Relaxed structures: Pmc21 AlGaN2(100) [wurtzite (11-20)] on P2/c Lu2WO6(101)

3 cells of AlGaN2(100) on 1 of Lu2WO6(101), with [010] along [010]; the film is strained by −2.5% and −4.2% in the plane and +2.6% along its normal. The learned potential PET-MAD placed the film on the substrate, for up to three pairs of terminations. DFT then relaxed up to 6 Å on each side of the interface, with the rest of the substrate held and the rest of the film rigid, and the same atoms of each slab alone.

The strained slab of Pmc21 AlGaN2(100) [wurtzite (11-20)] alone (36 Al, 36 Ga and 72 N atoms), relaxed in r2SCAN+rVV10:
144
Lattice="5.2086 0 0 0 14.8851 0 0 0 32" pbc="T T F"
N 4.798 0.695 7.118
N 1.512 3.176 7.118
N 4.798 5.657 7.118
N 1.512 8.138 7.118
N 4.798 10.618 7.118
N 1.512 13.099 7.118
Ga 1.303 0.023 7.281
Ga 5.007 2.504 7.281
Ga 1.303 4.985 7.282
Ga 5.007 7.466 7.281
Ga 1.303 9.947 7.282
Ga 5.007 12.428 7.281
Al 4.017 0.141 8.707
N 2.285 0.766 8.737
Al 2.293 2.622 8.707
N 4.026 3.247 8.737
Al 4.017 5.102 8.707
N 2.285 5.728 8.737
Al 2.293 7.584 8.707
N 4.026 8.209 8.737
Al 4.017 10.064 8.707
N 2.285 10.69 8.737
Al 2.293 12.545 8.707
N 4.026 13.17 8.737
N 4.809 0.682 10.345
N 1.501 3.164 10.345
N 4.809 5.644 10.345
N 1.501 8.126 10.345
N 4.809 10.606 10.345
N 1.501 13.088 10.345
Ga 1.435 0.13 10.357
Ga 4.875 2.61 10.357
Ga 1.435 5.091 10.357
Ga 4.875 7.571 10.357
Ga 1.435 10.053 10.357
Ga 4.875 12.533 10.357
Al 4.029 0.137 11.954
N 2.286 0.761 11.958
Al 2.281 2.622 11.956
N 4.026 3.238 11.959
Al 4.029 5.098 11.955
N 2.286 5.723 11.958
Al 2.281 7.583 11.956
N 4.026 8.2 11.959
Al 4.029 10.06 11.955
N 2.286 10.685 11.958
Al 2.281 12.545 11.956
N 4.026 13.162 11.959
Ga 1.443 0.14 13.566
N 4.819 0.679 13.566
Ga 4.87 2.609 13.565
N 1.49 3.175 13.565
Ga 1.443 5.102 13.566
N 4.819 5.641 13.566
Ga 4.87 7.571 13.565
N 1.49 8.137 13.565
Ga 1.443 10.064 13.566
N 4.819 10.603 13.566
Ga 4.87 12.533 13.565
N 1.49 13.098 13.565
Al 4.034 0.131 15.177
N 2.294 0.761 15.177
Al 2.28 2.623 15.176
N 4.029 3.229 15.176
Al 4.034 5.093 15.177
N 2.294 5.723 15.177
Al 2.28 7.584 15.176
N 4.029 8.191 15.176
Al 4.034 10.054 15.177
N 2.294 10.685 15.177
Al 2.28 12.546 15.176
N 4.029 13.152 15.176
Ga 1.443 0.14 16.788
N 4.819 0.679 16.788
Ga 4.87 2.609 16.787
N 1.49 3.175 16.787
Ga 1.443 5.102 16.788
N 4.819 5.641 16.788
Ga 4.87 7.571 16.787
N 1.49 8.137 16.787
Ga 1.443 10.064 16.788
N 4.819 10.603 16.788
Ga 4.87 12.533 16.787
N 1.49 13.098 16.787
Al 4.034 0.131 18.399
N 2.294 0.761 18.399
Al 2.28 2.623 18.398
N 4.029 3.229 18.398
Al 4.034 5.093 18.399
N 2.294 5.723 18.399
Al 2.28 7.584 18.398
N 4.029 8.191 18.398
Al 4.034 10.054 18.399
N 2.294 10.685 18.399
Al 2.28 12.546 18.398
N 4.029 13.152 18.398
Ga 1.443 0.137 20.007
N 4.822 0.686 20.002
Ga 4.875 2.614 20.008
N 1.494 3.171 20.003
Ga 1.443 5.099 20.007
N 4.822 5.648 20.002
Ga 4.875 7.576 20.008
N 1.494 8.133 20.003
Ga 1.443 10.061 20.007
N 4.822 10.61 20.002
Ga 4.875 12.538 20.008
N 1.494 13.095 20.003
Al 4.029 0.133 21.597
N 2.283 0.751 21.621
Al 2.289 2.614 21.597
N 4.035 3.231 21.622
Al 4.029 5.095 21.597
N 2.283 5.713 21.621
Al 2.289 7.576 21.597
N 4.035 8.193 21.622
Al 4.029 10.056 21.597
N 2.283 10.675 21.621
Al 2.289 12.538 21.597
N 4.035 13.155 21.622
N 4.823 0.695 23.212
N 1.493 3.177 23.211
N 4.823 5.657 23.212
N 1.493 8.139 23.211
N 4.823 10.619 23.212
N 1.493 13.1 23.211
Ga 1.435 0.143 23.266
Ga 4.881 2.623 23.268
Ga 1.435 5.105 23.266
Ga 4.881 7.585 23.268
Ga 1.435 10.066 23.266
Ga 4.881 12.547 23.268
Al 3.883 0.04 24.651
Al 2.434 2.522 24.651
Al 3.883 5.002 24.651
Al 2.434 7.484 24.651
Al 3.883 9.964 24.651
Al 2.434 12.446 24.651
N 2.26 0.765 24.875
N 4.058 3.246 24.878
N 2.26 5.727 24.875
N 4.058 8.207 24.878
N 2.26 10.689 24.875
N 4.058 13.169 24.878
